Relaxed crystal structures

CsAsS (C2/m), relaxed in HSE06+D3:
{"group": "C2/m", "cell": {"a": 9.057, "b": 8.823, "c": 5.468, "beta": 113.59}, "sites": [["Cs", "4g", 0, 0.2211, 0], ["As", "4i", 0.6338, 0, 0.639], ["S", "4i", 0.7676, 0, 0.3896]]}

(As2)(As4S4) (P-4m2), relaxed in HSE06+D3:
{"group": "P-4m2", "cell": {"a": 7.051, "c": 5.966}, "sites": [["As", "4j", 0.1825, 0, 0.2452], ["As", "2f", 0.5, 0.5, 0.3242], ["S", "4h", 0.2319, 0.2319, 0]]}

NiAs2S4 (P21/c), relaxed in HSE06+D3:
{"group": "P2_1/c", "cell": {"a": 6.081, "b": 5.398, "c": 11.023, "beta": 126.22}, "sites": [["Ni", "2a", 0, 0, 0], ["As", "4e", 0.2636, 0.1864, 0.3172], ["S", "4e", 0.2869, 0.3013, 0.1353], ["S", "4e", 0.8318, 1.0695, 0.1238]]}

(S6)(As4O6) (R-3m), relaxed in HSE06+D3:
{"group": "R-3m", "cell": {"a": 7.497, "c": 37.517}, "sites": [["As", "6c", 0, 0, 0.3013], ["As", "18h", 0.1901, 0.3802, 0.0387], ["O", "18h", 0.4528, 0.9056, 0.0516], ["O", "18h", 0.2135, 0.427, 0.9916], ["S", "18h", 0.1434, 0.2868, 0.1357], ["S", "18h", 0.2872, 0.1436, 0.1127]]}

(As2)(S6)2(As4O6)2 (R-3m), relaxed in HSE06+D3:
{"group": "R-3m", "cell": {"a": 7.526, "c": 52.308}, "sites": [["As", "6c", 0, 0, 0.3104], ["As", "18h", 0.1907, 0.3814, 0.0278], ["As", "6c", 0, 0, 0.4801], ["O", "18h", 0.4524, 0.9048, 0.037], ["O", "18h", 0.2138, 0.4276, 0.994], ["S", "18h", 0.1425, 0.285, 0.098], ["S", "18h", 0.2862, 0.1431, 0.0814]]}

(As2)(S6)2(As4O6)2 (R-3m), relaxed in HSE06+D3:
{"group": "R-3m", "cell": {"a": 6.939, "c": 49.831}, "sites": [["As", "6c", 0, 0, 0.3454], ["As", "18h", 0.4864, 0.9728, 0.0651], ["As", "6c", 0, 0, 0.0209], ["O", "18h", 0.4632, 0.9264, 0.0299], ["O", "18h", 0.2028, 0.4056, 0.0748], ["S", "18h", 0.357, 0.1785, 0.1237], ["S", "18h", 0.9754, 0.4877, 0.1412]]}

(S4)(S6)(As4O6)2 (Cm), relaxed in HSE06+D3:
{"group": "Cm", "cell": {"a": 13.093, "b": 7.55, "c": 13.031, "beta": 109.1}, "sites": [["As", "2a", 0.3005, 0, 0.9016], ["As", "2a", 0.6962, 0, 0.0971], ["As", "2a", 0.2283, 0, 0.117], ["As", "2a", 0.771, 0, 0.8832], ["As", "4b", 0.4411, 0.2133, 0.1172], ["As", "4b", 0.5571, 0.2127, 0.8812], ["O", "2a", 0.5016, 0, 0.1565], ["O", "2a", 0.4969, 0, 0.8424], ["O", "4b", 0.3237, 0.1781, 0.1565], ["O", "4b", 0.6749, 0.1777, 0.843], ["O", "2a", 0.2049, 0, 0.9737], ["O", "2a", 0.7926, 0, 0.0266], ["O", "4b", 0.3834, 0.1788, 0.9738], ["O", "4b", 0.6138, 0.1792, 0.0248], ["S", "2a", 0.2773, 0, 0.4091], ["S", "4b", 0.0668, 0.213, 0.4161], ["S", "2a", 0.9715, 0, 0.3459], ["S", "4b", 0.1826, 0.2142, 0.3412], ["S", "4b", 0.7841, 0.212, 0.6468], ["S", "4b", 0.9032, 0.1373, 0.6053]]}
